Relaxed structures from a DFT study of gaseous C2H4; name: ethylene

They can include metastable forms and fragments. An ion may have rearranged or come apart. Learned potentials proposed many of the starting structures.

The neutral form of the molecule with SMILES C=C (2 C and 4 H atoms, singlet), relaxed in ωB97X-D3(BJ):
6
pbc="F F F"
C 0.654 0.042 0.098
C -0.654 -0.042 -0.098
H 1.16 1.001 0.156
H 1.271 -0.844 0.209
H -1.27 0.844 -0.21
H -1.16 -1.001 -0.154

The cation of the molecule with SMILES C=C (2 C and 4 H atoms, charge +1, doublet), relaxed in ωB97X-D3(BJ):
6
pbc="F F F"
C 0.657 0.038 0.23
C -0.657 -0.038 -0.23
H 1.076 0.983 0.576
H 1.293 -0.847 0.255
H -1.155 0.838 -0.647
H -1.214 -0.974 -0.184
